Relaxed crystal structures

PdTeSe (P213), relaxed in r2SCAN:
{"group": "P2_13", "cell": {"a": 6.47}, "sites": [["Te", "4a", 0.3809, 0.3809, 0.3809], ["Pd", "4a", 0.005, 0.005, 0.005], ["Se", "4a", 0.6138, 0.6138, 0.6138]]}

NaPdH (P213), relaxed in r2SCAN:
{"group": "P2_13", "cell": {"a": 5.362}, "sites": [["Na", "4a", 0.0996, 0.0996, 0.0996], ["Pd", "4a", 0.3939, 0.3939, 0.3939], ["H", "4a", 0.8398, 0.8398, 0.8398]]}

LiPdH (P213), relaxed in r2SCAN:
{"group": "P2_13", "cell": {"a": 4.932}, "sites": [["Li", "4a", 0.0991, 0.0991, 0.0991], ["Pd", "4a", 0.396, 0.396, 0.396], ["H", "4a", 0.7928, 0.7928, 0.7928]]}

CaPdH (P213), relaxed in PBEsol:
{"group": "P2_13", "cell": {"a": 5.618}, "sites": [["Ca", "4a", 0.089, 0.089, 0.089], ["Pd", "4a", 0.4046, 0.4046, 0.4046], ["H", "4a", 0.8355, 0.8355, 0.8355]]}

PdCuH (P213), relaxed in r2SCAN:
{"group": "P2_13", "cell": {"a": 4.911}, "sites": [["Cu", "4a", 0.0957, 0.0957, 0.0957], ["Pd", "4a", 0.4049, 0.4049, 0.4049], ["H", "4a", 0.7825, 0.7825, 0.7825]]}

PdGeSb (P213), relaxed in r2SCAN:
{"group": "P2_13", "cell": {"a": 6.294}, "sites": [["Sb", "4a", 0.3739, 0.3739, 0.3739], ["Pd", "4a", 0.0133, 0.0133, 0.0133], ["Ge", "4a", 0.6201, 0.6201, 0.6201]]}

BaPdP (P213), relaxed in r2SCAN:
{"group": "P2_13", "cell": {"a": 6.601}, "sites": [["Ba", "4a", 0.1112, 0.1112, 0.1112], ["Pd", "4a", 0.4009, 0.4009, 0.4009], ["P", "4a", 0.8325, 0.8325, 0.8325]]}

LaPdSi (P213), relaxed in PBEsol:
{"group": "P2_13", "cell": {"a": 6.406}, "sites": [["La", "4a", 0.1059, 0.1059, 0.1059], ["Pd", "4a", 0.4147, 0.4147, 0.4147], ["Si", "4a", 0.8233, 0.8233, 0.8233]]}

BaPdAl (P213), relaxed in PBEsol:
{"group": "P2_13", "cell": {"a": 6.847}, "sites": [["Ba", "4a", 0.1548, 0.1548, 0.1548], ["Pd", "4a", 0.4155, 0.4155, 0.4155], ["Al", "4a", 0.8503, 0.8503, 0.8503]]}

BiPdI (P213), relaxed in r2SCAN:
{"group": "P2_13", "cell": {"a": 6.913}, "sites": [["Bi", "4a", 0.3666, 0.3666, 0.3666], ["Pd", "4a", 0.9881, 0.9881, 0.9881], ["I", "4a", 0.6256, 0.6256, 0.6256]]}

BiPdTe (P213), relaxed in r2SCAN:
{"group": "P2_13", "cell": {"a": 6.724}, "sites": [["Bi", "4a", 0.3695, 0.3695, 0.3695], ["Pd", "4a", 0.0035, 0.0035, 0.0035], ["Te", "4a", 0.6256, 0.6256, 0.6256]]}
